Relaxed structures from a DFT study of interstitial F at the coherent twin boundary on (10-12) in Ru (P63/mmc)

They can include metastable forms and reference structures, such as a clean host or a free molecule. Learned potentials proposed many of the starting structures, and made any amorphous part.

A guest at one site (FRu264), relaxed in r2SCAN:
265
Lattice="8.1128 -6.3332 0 8.1128 6.3332 0 0 0 34.8499" pbc="T T T"
Ru 2.705 -0.379 0.43
Ru 5.406 -0.367 0.427
Ru 8.114 -0.373 0.429
Ru 10.816 -0.373 0.429
Ru 13.524 -0.367 0.427
Ru 8.113 5.954 0.43
Ru 5.413 -4.106 0.939
Ru 8.103 -4.123 0.932
Ru 10.827 -4.123 0.932
Ru 5.405 2.227 0.939
Ru 8.109 2.209 0.948
Ru 10.822 2.209 0.948
Ru 9.465 -2.108 1.892
Ru 4.049 -2.114 1.997
Ru 6.744 -2.11 1.967
Ru 12.187 -2.11 1.967
Ru 6.768 4.219 1.997
Ru 9.465 4.22 1.999
Ru 1.352 0.469 2.54
Ru 4.062 0.472 2.536
Ru 6.746 0.494 2.526
Ru 9.465 0.494 2.524
Ru 12.185 0.494 2.526
Ru 14.869 0.472 2.536
Ru 8.036 -3.936 3.524
Ru 10.895 -3.936 3.524
Ru 5.418 -3.828 3.603
Ru 5.399 2.506 3.603
Ru 8.117 2.503 3.599
Ru 10.813 2.503 3.599
Ru 2.694 -1.248 4.099
Ru 5.394 -1.235 4.09
Ru 13.537 -1.235 4.09
Ru 7.92 -1.117 4.055
Ru 11.011 -1.117 4.055
Ru 8.123 5.085 4.099
F 9.465 -2.398 4.388
Ru 4.046 0.744 5.187
Ru 9.465 0.748 5.164
Ru 14.885 0.744 5.187
Ru 1.352 0.772 5.184
Ru 6.73 0.784 5.197
Ru 12.2 0.784 5.197
Ru 4.056 -3.005 5.707
Ru 6.788 -3.015 5.74
Ru 12.143 -3.015 5.74
Ru 6.762 3.329 5.707
Ru 9.465 3.318 5.712
Ru 9.465 -3.079 6.236
Ru 2.702 -1.024 6.692
Ru 5.411 -1.027 6.692
Ru 8.086 -0.984 6.687
Ru 10.845 -0.984 6.687
Ru 13.52 -1.027 6.692
Ru 8.116 5.309 6.692
Ru 5.399 1.692 7.338
Ru 8.114 1.705 7.325
Ru 10.816 1.705 7.325
Ru 13.531 1.692 7.338
Ru 8.069 -4.701 7.389
Ru 2.749 1.632 7.389
Ru 9.465 -0.161 8.646
Ru 4.058 -2.768 8.651
Ru 6.761 -2.75 8.667
Ru 12.17 -2.75 8.667
Ru 1.352 -0.185 8.663
Ru 4.076 -0.196 8.667
Ru 6.766 -0.156 8.65
Ru 12.164 -0.156 8.65
Ru 14.854 -0.196 8.667
Ru 6.76 3.565 8.651
Ru 9.465 3.574 8.66
Ru 9.465 -2.761 8.8
Ru 8.102 -4.68 10.006
Ru 2.716 1.653 10.006
Ru 5.407 1.678 9.965
Ru 8.114 1.686 9.953
Ru 10.816 1.686 9.953
Ru 13.523 1.678 9.965
Ru 2.708 -1.053 10.612
Ru 5.423 -1.05 10.613
Ru 8.119 -1.058 10.599
Ru 10.811 -1.058 10.599
Ru 13.508 -1.05 10.613
Ru 8.11 5.281 10.612
Ru 9.465 -3.051 11.604
Ru 4.059 -3.046 11.57
Ru 6.762 -3.047 11.583
Ru 12.168 -3.047 11.583
Ru 6.759 3.287 11.57
Ru 9.465 3.286 11.574
Ru 1.352 0.704 12.115
Ru 4.063 0.705 12.113
Ru 6.761 0.708 12.106
Ru 9.465 0.707 12.102
Ru 12.17 0.708 12.106
Ru 14.868 0.705 12.113
Ru 2.706 -1.286 13.185
Ru 5.41 -1.283 13.184
Ru 8.113 -1.283 13.179
Ru 10.818 -1.283 13.179
Ru 13.52 -1.283 13.184
Ru 8.112 5.048 13.185
Ru 5.405 -3.872 13.678
Ru 8.111 -3.875 13.687
Ru 10.82 -3.875 13.687
Ru 5.412 2.461 13.678
Ru 8.113 2.461 13.675
Ru 10.817 2.461 13.675
Ru 1.352 0.443 14.737
Ru 4.057 0.443 14.736
Ru 6.762 0.444 14.732
Ru 9.465 0.444 14.73
Ru 12.169 0.444 14.732
Ru 14.873 0.443 14.736
Ru 4.057 -2.149 15.274
Ru 6.762 -2.149 15.274
Ru 9.465 -2.15 15.273
Ru 12.169 -2.149 15.274
Ru 6.761 4.184 15.274
Ru 9.465 4.183 15.274
Ru 5.409 -4.156 16.309
Ru 8.113 -4.156 16.313
Ru 10.817 -4.156 16.313
Ru 5.409 2.177 16.309
Ru 8.113 2.176 16.308
Ru 10.817 2.176 16.308
Ru 2.705 -0.407 16.829
Ru 5.409 -0.406 16.827
Ru 8.113 -0.405 16.825
Ru 10.817 -0.405 16.825
Ru 13.521 -0.406 16.827
Ru 8.113 5.926 16.829
Ru 4.057 -2.424 17.891
Ru 6.761 -2.424 17.891
Ru 9.465 -2.424 17.892
Ru 12.169 -2.424 17.891
Ru 6.761 3.909 17.891
Ru 9.465 3.909 17.891
Ru 6.761 -5.008 18.411
Ru 9.465 -5.009 18.412
Ru 4.057 1.325 18.411
Ru 6.761 1.326 18.409
Ru 9.465 1.325 18.409
Ru 12.169 1.326 18.409
Ru 2.705 -0.682 19.446
Ru 5.409 -0.681 19.445
Ru 8.113 -0.682 19.445
Ru 10.818 -0.682 19.445
Ru 13.521 -0.681 19.445
Ru 8.113 5.651 19.446
Ru 5.409 -3.274 19.985
Ru 8.113 -3.274 19.986
Ru 10.817 -3.274 19.986
Ru 5.409 3.059 19.985
Ru 8.113 3.059 19.985
Ru 10.818 3.059 19.985
Ru 1.352 1.042 21.042
Ru 4.057 1.042 21.041
Ru 6.761 1.042 21.041
Ru 9.465 1.042 21.04
Ru 12.169 1.042 21.041
Ru 14.874 1.042 21.041
Ru 4.057 -1.546 21.533
Ru 6.761 -1.546 21.533
Ru 9.465 -1.546 21.533
Ru 12.169 -1.546 21.533
Ru 6.761 4.787 21.533
Ru 9.465 4.787 21.533
Ru 5.409 -3.535 22.61
Ru 8.113 -3.535 22.61
Ru 10.817 -3.535 22.61
Ru 5.409 2.798 22.61
Ru 8.113 2.798 22.61
Ru 10.817 2.798 22.61
Ru 8.113 -6.115 23.144
Ru 2.705 0.218 23.144
Ru 5.409 0.218 23.143
Ru 8.113 0.218 23.143
Ru 10.817 0.218 23.143
Ru 13.522 0.218 23.143
Ru 4.056 -1.778 24.108
Ru 6.761 -1.777 24.107
Ru 9.465 -1.778 24.107
Ru 12.17 -1.777 24.107
Ru 6.761 4.555 24.108
Ru 9.465 4.555 24.108
Ru 6.761 -4.503 24.745
Ru 9.465 -4.503 24.744
Ru 4.056 1.83 24.745
Ru 6.761 1.83 24.744
Ru 9.465 1.831 24.744
Ru 12.17 1.83 24.744
Ru 5.408 -2.651 26.054
Ru 8.113 -2.651 26.054
Ru 10.817 -2.651 26.054
Ru 2.704 -0.062 26.05
Ru 5.409 -0.062 26.051
Ru 8.113 -0.062 26.05
Ru 10.817 -0.062 26.05
Ru 13.522 -0.062 26.051
Ru 5.409 3.682 26.054
Ru 8.113 3.683 26.055
Ru 10.817 3.683 26.055
Ru 8.113 6.271 26.05
Ru 6.761 -4.499 27.358
Ru 9.465 -4.499 27.358
Ru 4.057 1.834 27.358
Ru 6.761 1.832 27.357
Ru 9.465 1.832 27.358
Ru 12.169 1.832 27.357
Ru 4.057 -1.761 27.997
Ru 6.761 -1.762 27.997
Ru 9.465 -1.762 27.996
Ru 12.17 -1.762 27.997
Ru 6.76 4.572 27.997
Ru 9.465 4.571 27.998
Ru 8.113 -6.099 28.965
Ru 2.705 0.234 28.965
Ru 5.409 0.235 28.966
Ru 8.114 0.234 28.964
Ru 10.817 0.234 28.964
Ru 13.521 0.235 28.966
Ru 5.409 -3.516 29.493
Ru 8.114 -3.517 29.493
Ru 10.817 -3.517 29.493
Ru 5.408 2.817 29.493
Ru 8.113 2.818 29.495
Ru 10.817 2.818 29.495
Ru 4.056 -1.525 30.572
Ru 6.762 -1.525 30.57
Ru 9.465 -1.524 30.57
Ru 12.168 -1.525 30.57
Ru 6.761 4.808 30.572
Ru 9.465 4.807 30.572
Ru 6.761 -5.271 31.063
Ru 9.465 -5.27 31.064
Ru 4.057 1.062 31.063
Ru 6.761 1.066 31.065
Ru 9.465 1.069 31.068
Ru 12.169 1.066 31.065
Ru 5.407 -3.249 32.118
Ru 8.114 -3.248 32.117
Ru 10.816 -3.248 32.117
Ru 5.41 3.084 32.118
Ru 8.112 3.083 32.12
Ru 10.818 3.083 32.12
Ru 2.704 -0.657 32.657
Ru 5.409 -0.655 32.653
Ru 8.112 -0.651 32.657
Ru 10.818 -0.651 32.657
Ru 13.522 -0.655 32.653
Ru 8.113 5.676 32.657
Ru 6.761 -4.979 33.693
Ru 9.465 -4.978 33.697
Ru 4.056 1.355 33.693
Ru 6.758 1.359 33.694
Ru 9.465 1.361 33.702
Ru 12.172 1.359 33.694
Ru 4.056 -2.392 34.218
Ru 6.756 -2.392 34.208
Ru 9.465 -2.391 34.201
Ru 12.174 -2.392 34.208
Ru 6.761 3.941 34.218
Ru 9.465 3.941 34.222

A guest at one site (FRu264), relaxed in r2SCAN:
265
Lattice="8.1128 -6.3332 0 8.1128 6.3332 0 0 0 34.8499" pbc="T T T"
Ru 2.717 -0.411 0.435
Ru 5.42 -0.394 0.439
Ru 8.111 -0.369 0.428
Ru 10.819 -0.369 0.428
Ru 13.51 -0.394 0.439
Ru 8.101 5.922 0.435
Ru 8.041 -4.182 0.842
Ru 2.777 2.151 0.842
Ru 5.408 -4.144 0.956
Ru 5.41 2.19 0.956
Ru 8.109 2.203 0.963
Ru 10.821 2.203 0.963
Ru 9.465 -1.879 1.89
Ru 4.062 -2.142 2.011
Ru 6.755 -2.133 2.012
Ru 12.175 -2.133 2.012
Ru 6.756 4.191 2.011
Ru 9.465 4.181 2.007
Ru 1.352 0.304 2.521
Ru 4.066 0.443 2.54
Ru 14.864 0.443 2.54
F 9.465 -3.743 2.643
Ru 6.765 0.463 2.556
Ru 9.465 0.515 2.558
Ru 12.165 0.463 2.556
Ru 5.381 -3.866 3.629
Ru 5.437 2.467 3.629
Ru 8.123 2.48 3.622
Ru 10.807 2.48 3.622
Ru 7.858 -3.872 3.816
Ru 11.072 -3.872 3.816
Ru 2.7 -1.277 4.111
Ru 5.409 -1.274 4.121
Ru 8.109 -1.261 4.107
Ru 10.821 -1.261 4.107
Ru 13.521 -1.274 4.121
Ru 8.117 5.056 4.111
Ru 1.352 0.724 5.203
Ru 4.078 0.706 5.203
Ru 6.774 0.707 5.193
Ru 9.465 0.725 5.194
Ru 12.156 0.707 5.193
Ru 14.852 0.706 5.203
Ru 4.043 -3.035 5.749
Ru 6.774 3.298 5.749
Ru 9.465 3.305 5.739
Ru 6.727 -3.015 5.822
Ru 9.465 -3.032 5.766
Ru 12.203 -3.015 5.822
Ru 2.713 -1.033 6.699
Ru 5.403 -1.035 6.71
Ru 8.112 -1.029 6.7
Ru 10.818 -1.029 6.7
Ru 13.527 -1.035 6.71
Ru 8.105 5.3 6.699
Ru 8.116 1.689 7.345
Ru 10.814 1.689 7.345
Ru 8.118 -4.651 7.359
Ru 2.699 1.682 7.359
Ru 5.422 1.694 7.366
Ru 13.508 1.694 7.366
Ru 9.465 -2.76 8.639
Ru 4.052 -2.751 8.658
Ru 6.76 -2.76 8.669
Ru 12.17 -2.76 8.669
Ru 1.352 -0.174 8.652
Ru 4.062 -0.164 8.657
Ru 6.765 -0.167 8.661
Ru 9.465 -0.168 8.654
Ru 12.165 -0.167 8.661
Ru 14.868 -0.164 8.657
Ru 6.765 3.582 8.658
Ru 9.465 3.575 8.658
Ru 8.117 -4.648 9.969
Ru 2.7 1.685 9.969
Ru 5.411 1.686 9.97
Ru 8.114 1.684 9.965
Ru 10.816 1.684 9.965
Ru 13.52 1.686 9.97
Ru 2.704 -1.044 10.604
Ru 5.41 -1.045 10.605
Ru 8.115 -1.043 10.607
Ru 10.815 -1.043 10.607
Ru 13.52 -1.045 10.605
Ru 8.113 5.289 10.604
Ru 4.056 -3.04 11.573
Ru 6.761 -3.041 11.574
Ru 9.465 -3.041 11.575
Ru 12.169 -3.041 11.574
Ru 6.762 3.293 11.573
Ru 9.465 3.294 11.57
Ru 1.352 0.712 12.103
Ru 4.056 0.712 12.102
Ru 6.762 0.712 12.103
Ru 9.465 0.713 12.103
Ru 12.168 0.712 12.103
Ru 14.874 0.712 12.102
Ru 2.705 -1.278 13.179
Ru 5.409 -1.277 13.179
Ru 8.113 -1.277 13.182
Ru 10.817 -1.277 13.182
Ru 13.521 -1.277 13.179
Ru 8.112 5.055 13.179
Ru 5.409 -3.867 13.674
Ru 8.113 -3.866 13.674
Ru 10.817 -3.866 13.674
Ru 5.409 2.466 13.674
Ru 8.113 2.467 13.673
Ru 10.817 2.467 13.673
Ru 1.352 0.449 14.729
Ru 4.056 0.449 14.729
Ru 6.761 0.449 14.729
Ru 9.465 0.449 14.729
Ru 12.17 0.449 14.729
Ru 14.874 0.449 14.729
Ru 4.056 -2.144 15.269
Ru 6.761 -2.144 15.269
Ru 9.465 -2.144 15.27
Ru 12.169 -2.144 15.269
Ru 6.761 4.189 15.269
Ru 9.465 4.19 15.268
Ru 5.409 -4.151 16.305
Ru 8.113 -4.152 16.305
Ru 10.817 -4.152 16.305
Ru 5.409 2.182 16.305
Ru 8.113 2.182 16.305
Ru 10.817 2.182 16.305
Ru 2.705 -0.402 16.823
Ru 5.408 -0.402 16.823
Ru 8.113 -0.402 16.823
Ru 10.817 -0.402 16.823
Ru 13.522 -0.402 16.823
Ru 8.113 5.931 16.823
Ru 4.057 -2.421 17.888
Ru 6.761 -2.421 17.888
Ru 9.465 -2.421 17.888
Ru 12.169 -2.421 17.888
Ru 6.761 3.912 17.888
Ru 9.465 3.912 17.887
Ru 6.761 -5.005 18.406
Ru 9.465 -5.005 18.406
Ru 4.057 1.328 18.406
Ru 6.761 1.328 18.406
Ru 9.465 1.328 18.405
Ru 12.169 1.328 18.406
Ru 2.704 -0.679 19.441
Ru 5.409 -0.68 19.441
Ru 8.113 -0.679 19.441
Ru 10.817 -0.679 19.441
Ru 13.521 -0.68 19.441
Ru 8.113 5.654 19.441
Ru 5.409 -3.272 19.981
Ru 8.113 -3.272 19.981
Ru 10.817 -3.272 19.981
Ru 5.409 3.061 19.981
Ru 8.113 3.061 19.981
Ru 10.817 3.061 19.981
Ru 1.352 1.043 21.037
Ru 4.057 1.043 21.037
Ru 6.761 1.043 21.037
Ru 9.465 1.043 21.037
Ru 12.17 1.043 21.037
Ru 14.874 1.043 21.037
Ru 4.056 -1.546 21.53
Ru 6.761 -1.546 21.53
Ru 9.465 -1.546 21.53
Ru 12.169 -1.546 21.53
Ru 6.761 4.787 21.53
Ru 9.465 4.787 21.53
Ru 5.409 -3.536 22.607
Ru 8.113 -3.535 22.607
Ru 10.817 -3.535 22.607
Ru 5.409 2.798 22.607
Ru 8.113 2.798 22.607
Ru 10.817 2.798 22.607
Ru 8.113 -6.116 23.138
Ru 2.704 0.217 23.138
Ru 5.409 0.217 23.139
Ru 8.113 0.218 23.139
Ru 10.817 0.218 23.139
Ru 13.521 0.217 23.139
Ru 4.057 -1.778 24.104
Ru 6.761 -1.778 24.104
Ru 9.465 -1.778 24.104
Ru 12.169 -1.778 24.104
Ru 6.761 4.555 24.104
Ru 9.465 4.554 24.104
Ru 6.761 -4.509 24.743
Ru 9.465 -4.509 24.742
Ru 4.056 1.824 24.743
Ru 6.761 1.825 24.744
Ru 9.465 1.824 24.745
Ru 12.169 1.825 24.744
Ru 5.409 -2.657 26.05
Ru 8.113 -2.657 26.05
Ru 10.817 -2.657 26.05
Ru 5.409 -0.068 26.049
Ru 8.113 -0.069 26.049
Ru 10.817 -0.069 26.049
Ru 13.521 -0.068 26.049
Ru 5.408 3.677 26.05
Ru 2.704 -0.067 26.051
Ru 8.113 3.677 26.05
Ru 10.817 3.677 26.05
Ru 8.113 6.266 26.051
Ru 6.762 -4.507 27.357
Ru 9.465 -4.506 27.355
Ru 4.056 1.826 27.357
Ru 6.76 1.828 27.36
Ru 9.465 1.827 27.362
Ru 12.17 1.828 27.36
Ru 4.058 -1.776 27.995
Ru 6.763 -1.776 27.995
Ru 9.465 -1.774 27.995
Ru 12.167 -1.776 27.995
Ru 6.759 4.557 27.995
Ru 9.465 4.558 27.995
Ru 8.113 -6.114 28.958
Ru 2.704 0.219 28.958
Ru 5.409 0.221 28.964
Ru 8.113 0.224 28.966
Ru 10.817 0.224 28.966
Ru 13.521 0.221 28.964
Ru 5.41 -3.529 29.492
Ru 8.114 -3.529 29.49
Ru 10.816 -3.529 29.49
Ru 5.407 2.804 29.492
Ru 8.111 2.802 29.492
Ru 10.819 2.802 29.492
Ru 4.057 -1.54 30.568
Ru 6.759 -1.538 30.571
Ru 9.465 -1.536 30.574
Ru 12.171 -1.538 30.571
Ru 6.761 4.794 30.568
Ru 9.465 4.792 30.569
Ru 9.465 1.05 31.065
Ru 1.352 1.051 31.062
Ru 4.057 1.05 31.064
Ru 6.761 1.054 31.064
Ru 12.169 1.054 31.064
Ru 14.873 1.05 31.064
Ru 5.406 -3.264 32.116
Ru 8.112 -3.263 32.111
Ru 10.818 -3.263 32.111
Ru 5.411 3.069 32.116
Ru 8.111 3.069 32.121
Ru 10.819 3.069 32.121
Ru 2.705 -0.677 32.658
Ru 5.41 -0.666 32.66
Ru 8.106 -0.664 32.659
Ru 10.824 -0.664 32.659
Ru 13.52 -0.666 32.66
Ru 8.112 5.656 32.658
Ru 6.748 -5.002 33.689
Ru 9.465 -4.999 33.677
Ru 4.069 1.331 33.689
Ru 9.465 1.347 33.696
Ru 6.755 1.35 33.687
Ru 12.175 1.35 33.687
Ru 4.059 -2.404 34.227
Ru 6.758 -2.419 34.221
Ru 9.465 -2.412 34.191
Ru 12.172 -2.419 34.221
Ru 6.759 3.929 34.227
Ru 9.465 3.919 34.219

A guest at one site (FRu264), relaxed in r2SCAN:
265
Lattice="8.1128 -6.3332 0 8.1128 6.3332 0 0 0 34.8499" pbc="T T T"
Ru 2.704 -0.407 0.438
Ru 5.45 -0.425 0.407
Ru 8.129 -0.405 0.44
Ru 10.817 -0.403 0.444
Ru 13.505 -0.405 0.44
Ru 8.072 5.908 0.407
Ru 10.817 -4.052 0.69
Ru 5.42 -4.158 0.961
Ru 8.134 -4.164 0.972
Ru 5.388 2.169 0.972
Ru 8.101 2.175 0.961
Ru 10.817 2.174 0.959
Ru 4.07 -2.193 1.999
Ru 6.785 -2.157 2.007
Ru 9.478 -2.119 2.027
Ru 12.157 -2.119 2.027
Ru 9.451 4.14 1.999
Ru 6.737 4.177 2.007
Ru 1.132 0.278 2.535
Ru 4.277 0.278 2.535
Ru 6.784 0.459 2.546
Ru 9.478 0.466 2.55
Ru 12.157 0.466 2.55
Ru 14.851 0.459 2.546
F 2.704 1.495 2.515
Ru 5.419 -3.866 3.622
Ru 8.102 2.467 3.622
Ru 10.817 2.484 3.61
Ru 8.126 -3.841 3.655
Ru 5.396 2.492 3.655
Ru 10.817 -3.554 3.97
Ru 2.704 -1.252 4.086
Ru 5.42 -1.293 4.125
Ru 8.121 -1.256 4.123
Ru 13.513 -1.256 4.123
Ru 10.817 -1.129 4.129
Ru 8.102 5.04 4.125
Ru 1.349 0.747 5.21
Ru 4.06 0.747 5.21
Ru 6.754 0.733 5.197
Ru 14.88 0.733 5.197
Ru 9.451 0.76 5.207
Ru 12.183 0.76 5.207
Ru 4.05 -3.01 5.726
Ru 9.471 3.323 5.726
Ru 6.769 -3.019 5.753
Ru 6.752 3.314 5.753
Ru 9.392 -2.976 5.868
Ru 12.243 -2.976 5.868
Ru 2.704 -1.01 6.69
Ru 5.406 -1.021 6.703
Ru 8.092 -0.98 6.706
Ru 10.817 -0.989 6.715
Ru 13.542 -0.98 6.706
Ru 8.115 5.312 6.703
Ru 8.114 1.72 7.348
Ru 10.817 1.706 7.339
Ru 13.52 1.72 7.348
Ru 8.114 -4.635 7.366
Ru 2.704 1.698 7.363
Ru 5.408 1.698 7.366
Ru 4.056 -2.738 8.662
Ru 6.761 -2.736 8.653
Ru 9.466 -2.741 8.671
Ru 12.169 -2.741 8.671
Ru 1.358 -0.155 8.656
Ru 4.051 -0.155 8.656
Ru 6.767 -0.147 8.669
Ru 9.455 -0.143 8.662
Ru 12.179 -0.143 8.662
Ru 14.867 -0.147 8.669
Ru 6.761 3.597 8.653
Ru 9.465 3.595 8.662
Ru 8.114 -4.633 9.973
Ru 2.704 1.699 9.975
Ru 5.408 1.7 9.973
Ru 8.112 1.708 9.961
Ru 10.817 1.698 9.966
Ru 13.523 1.708 9.961
Ru 2.704 -1.029 10.61
Ru 5.408 -1.033 10.605
Ru 8.114 -1.035 10.609
Ru 10.817 -1.031 10.602
Ru 13.52 -1.035 10.609
Ru 8.113 5.3 10.605
Ru 4.056 -3.027 11.572
Ru 6.76 -3.029 11.577
Ru 9.467 -3.029 11.583
Ru 12.168 -3.029 11.583
Ru 6.761 3.304 11.577
Ru 9.465 3.306 11.572
Ru 1.352 0.724 12.106
Ru 4.057 0.724 12.106
Ru 6.761 0.723 12.105
Ru 9.465 0.724 12.103
Ru 12.169 0.724 12.103
Ru 14.873 0.723 12.105
Ru 2.704 -1.267 13.182
Ru 5.409 -1.267 13.181
Ru 8.113 -1.266 13.181
Ru 10.817 -1.266 13.181
Ru 13.521 -1.266 13.181
Ru 8.113 5.066 13.181
Ru 5.408 -3.856 13.674
Ru 8.112 -3.857 13.677
Ru 10.817 -3.856 13.677
Ru 5.409 2.476 13.677
Ru 8.114 2.477 13.674
Ru 10.817 2.478 13.674
Ru 1.352 0.458 14.731
Ru 4.057 0.458 14.731
Ru 6.761 0.458 14.731
Ru 9.465 0.459 14.729
Ru 12.169 0.459 14.729
Ru 14.874 0.458 14.731
Ru 4.057 -2.135 15.27
Ru 6.761 -2.135 15.27
Ru 9.465 -2.135 15.27
Ru 12.169 -2.135 15.27
Ru 6.761 4.198 15.27
Ru 9.465 4.198 15.27
Ru 5.409 -4.144 16.306
Ru 8.113 -4.143 16.306
Ru 10.817 -4.144 16.307
Ru 5.409 2.19 16.306
Ru 8.113 2.189 16.306
Ru 10.817 2.189 16.305
Ru 2.704 -0.395 16.824
Ru 5.409 -0.395 16.824
Ru 8.113 -0.395 16.823
Ru 10.817 -0.395 16.824
Ru 13.522 -0.395 16.823
Ru 8.113 5.938 16.824
Ru 4.056 -2.415 17.888
Ru 6.761 -2.415 17.889
Ru 9.465 -2.415 17.888
Ru 12.17 -2.415 17.888
Ru 6.761 3.918 17.889
Ru 9.465 3.918 17.888
Ru 6.761 -4.999 18.406
Ru 9.465 -4.999 18.406
Ru 4.056 1.334 18.406
Ru 6.761 1.334 18.406
Ru 9.465 1.334 18.406
Ru 12.169 1.334 18.406
Ru 2.704 -0.675 19.442
Ru 5.409 -0.675 19.442
Ru 8.113 -0.675 19.442
Ru 10.817 -0.675 19.442
Ru 13.522 -0.675 19.442
Ru 8.113 5.659 19.442
Ru 5.409 -3.268 19.981
Ru 8.113 -3.268 19.981
Ru 10.817 -3.268 19.981
Ru 5.409 3.065 19.981
Ru 8.113 3.065 19.981
Ru 10.817 3.065 19.981
Ru 1.352 1.046 21.037
Ru 4.057 1.046 21.037
Ru 6.761 1.046 21.037
Ru 9.465 1.046 21.037
Ru 12.169 1.046 21.037
Ru 14.874 1.046 21.037
Ru 4.057 -1.544 21.53
Ru 6.761 -1.544 21.53
Ru 9.465 -1.543 21.53
Ru 12.169 -1.543 21.53
Ru 6.761 4.79 21.53
Ru 9.465 4.789 21.53
Ru 5.409 -3.534 22.607
Ru 8.113 -3.534 22.607
Ru 10.817 -3.534 22.607
Ru 5.409 2.799 22.607
Ru 8.113 2.799 22.607
Ru 10.817 2.799 22.607
Ru 8.113 -6.115 23.137
Ru 2.704 0.218 23.136
Ru 5.409 0.218 23.137
Ru 8.113 0.219 23.137
Ru 10.817 0.218 23.138
Ru 13.521 0.219 23.137
Ru 4.056 -1.777 24.104
Ru 6.761 -1.777 24.104
Ru 9.465 -1.778 24.104
Ru 12.169 -1.778 24.104
Ru 6.76 4.556 24.104
Ru 9.465 4.556 24.104
Ru 6.761 -4.511 24.742
Ru 9.465 -4.511 24.742
Ru 4.056 1.822 24.742
Ru 6.761 1.822 24.742
Ru 9.465 1.822 24.744
Ru 12.17 1.822 24.744
Ru 5.409 -2.66 26.047
Ru 8.113 -2.66 26.048
Ru 10.817 -2.66 26.048
Ru 5.409 -0.072 26.049
Ru 10.817 -0.073 26.046
Ru 5.408 3.673 26.048
Ru 8.112 3.673 26.047
Ru 10.817 3.673 26.047
Ru 8.113 6.262 26.049
Ru 2.704 -0.072 26.051
Ru 8.113 -0.071 26.05
Ru 13.522 -0.071 26.05
Ru 6.762 -4.513 27.355
Ru 9.465 -4.512 27.354
Ru 4.057 1.821 27.354
Ru 6.76 1.82 27.355
Ru 9.465 1.823 27.359
Ru 12.169 1.823 27.359
Ru 4.057 -1.786 27.994
Ru 6.763 -1.783 27.993
Ru 9.466 -1.78 27.994
Ru 12.168 -1.78 27.994
Ru 9.464 4.547 27.994
Ru 6.759 4.551 27.993
Ru 8.113 -6.119 28.957
Ru 2.704 0.21 28.951
Ru 5.409 0.214 28.957
Ru 8.113 0.217 28.962
Ru 10.817 0.219 28.967
Ru 13.521 0.217 28.962
Ru 5.41 -3.538 29.491
Ru 8.113 -3.537 29.488
Ru 10.817 -3.536 29.49
Ru 5.408 2.796 29.488
Ru 8.112 2.796 29.491
Ru 10.817 2.793 29.492
Ru 4.055 -1.554 30.569
Ru 6.759 -1.548 30.566
Ru 9.464 -1.545 30.572
Ru 12.17 -1.545 30.572
Ru 6.763 4.785 30.566
Ru 9.467 4.779 30.569
Ru 1.351 1.039 31.05
Ru 4.058 1.039 31.05
Ru 6.76 1.04 31.061
Ru 9.465 1.042 31.065
Ru 12.169 1.042 31.065
Ru 14.874 1.04 31.061
Ru 5.405 -3.278 32.121
Ru 8.107 -3.27 32.11
Ru 10.817 -3.275 32.105
Ru 5.415 3.063 32.11
Ru 8.116 3.055 32.121
Ru 10.817 3.061 32.125
Ru 2.704 -0.679 32.664
Ru 5.415 -0.693 32.653
Ru 8.108 -0.671 32.65
Ru 10.817 -0.673 32.661
Ru 13.526 -0.671 32.65
Ru 8.107 5.64 32.653
Ru 6.762 -5.015 33.696
Ru 9.435 -5.018 33.654
Ru 4.086 1.315 33.654
Ru 6.76 1.318 33.696
Ru 9.465 1.328 33.699
Ru 12.17 1.328 33.699
Ru 4.058 -2.418 34.23
Ru 6.772 -2.428 34.218
Ru 9.443 -2.414 34.207
Ru 12.191 -2.414 34.207
Ru 6.75 3.905 34.218
Ru 9.463 3.915 34.23
